Relaxed surfaces of Rb2MoO4 (Fd-3m)

Miller indices refer to the conventional cell with roughly a = 10.3 Å. A slab's termination, or an adsorbate's site, needn't be the most stable one. Unless it was free, the lattice is the bulk crystal's, which may come from another functional.

A (100) slab (4 Mo, 16 O and 8 Rb atoms), relaxed in r2SCAN with the first 8 atoms held:
28
Lattice="7.292 0 0 0 7.292 0 0 0 26.2125" pbc="T T F"
Mo 1.823 3.646 11.817
O 1.823 2.197 12.842
O 1.823 5.095 12.842
Rb 0 0 13.106
Rb 3.646 0 13.106
O 5.469 2.197 13.371
O 5.469 5.095 13.371
Mo 5.469 3.646 14.395
Rb 1.217 3.646 8.077
O 2.508 1.409 8.207
O 2.508 5.883 8.207
Mo 2.243 0 9.215
O 0.589 0 9.909
Rb 5.478 1.92 10.43
Rb 5.478 5.372 10.43
O 3.523 0 10.466
O 0.395 3.646 10.747
O 3.265 3.646 10.804
O 6.911 3.646 15.408
O 4.041 3.646 15.466
O 7.169 0 15.747
Rb 1.832 1.92 15.782
Rb 1.832 5.372 15.782
O 4.235 0 16.304
Mo 5.889 0 16.998
O 6.154 1.409 18.006
O 6.154 5.883 18.006
Rb 4.863 3.646 18.135

A (100) slab (4 Mo, 16 O and 8 Rb atoms), relaxed in r2SCAN with the first 8 atoms held:
28
Lattice="7.292 0 0 0 7.292 0 0 0 25.9481" pbc="T T F"
Mo 5.469 0 11.817
O 5.469 1.449 12.842
O 5.469 5.843 12.842
Rb 0 3.646 13.106
Rb 3.646 3.646 13.106
O 1.823 1.449 13.371
O 1.823 5.843 13.371
Mo 1.823 0 14.395
O 5.469 2.17 7.78
O 5.469 5.122 7.78
Rb 3.819 0 8.095
Rb 7.119 0 8.095
Mo 5.469 3.646 8.792
O 3.996 3.646 9.765
O 6.942 3.646 9.765
O 4.026 0 10.723
O 6.912 0 10.723
Rb 1.823 1.774 10.841
Rb 1.823 5.518 10.841
O 0.348 0 15.335
O 3.298 0 15.335
O 0.276 3.646 15.684
O 3.37 3.646 15.684
Rb 5.469 1.756 16.372
Rb 5.469 5.536 16.372
Mo 1.823 3.646 16.662
O 1.823 2.243 17.671
O 1.823 5.049 17.671

A (111) slab (8 Mo, 32 O and 16 Rb atoms), relaxed in r2SCAN with the first 22 atoms held:
56
Lattice="7.292 0 0 0 12.6302 0 0 0 27.8079" pbc="T T F"
O 1.823 5.263 11.957
O 5.469 11.578 11.957
O 4.02 2.321 12.263
O 6.918 2.321 12.263
O 5.469 4.831 12.263
O 0.374 8.636 12.263
O 3.272 8.636 12.263
O 1.823 11.146 12.263
Rb 0 0 13.904
Rb 3.646 0 13.904
Rb 1.823 3.158 13.904
Rb 0 6.315 13.904
Rb 3.646 6.315 13.904
Rb 5.469 9.473 13.904
O 5.469 1.484 15.545
O 4.02 3.994 15.545
O 6.918 3.994 15.545
O 1.823 7.799 15.545
O 0.374 10.309 15.545
O 3.272 10.309 15.545
O 1.823 1.053 15.85
O 5.469 7.368 15.85
Rb 5.944 5.026 8.305
Rb 3.102 8.341 8.289
Rb 3.849 1.691 8.556
O 6.07 12.469 9.226
O 0.756 6.168 9.412
O 1.921 3.565 9.565
O 3.58 5.916 9.616
O 5.052 9.795 9.585
O 5.529 3.119 9.927
O 1.657 9.517 9.941
O 3.426 12.132 9.936
Mo 2.036 5.211 10.19
Mo 5.024 11.454 10.221
Rb 1.012 0.694 10.495
Rb 5.749 7.479 10.8
Mo 5.469 3.152 11.707
Mo 1.811 9.484 11.687
Mo 5.457 3.146 16.121
Mo 1.823 9.478 16.101
Rb 2.103 5.151 17.008
Rb 4.658 11.936 17.313
Mo 1.378 1.177 17.587
Mo 5.682 7.419 17.618
O 7.072 0.498 17.872
O 5.303 3.113 17.867
O 1.883 9.511 17.881
O 1.406 2.835 18.223
O 7.226 6.715 18.192
O 5.567 9.065 18.243
O 4.402 6.463 18.396
O 2.424 0.161 18.582
Rb 0.203 10.94 19.252
Rb 6.748 4.289 19.519
Rb 2.298 7.604 19.502
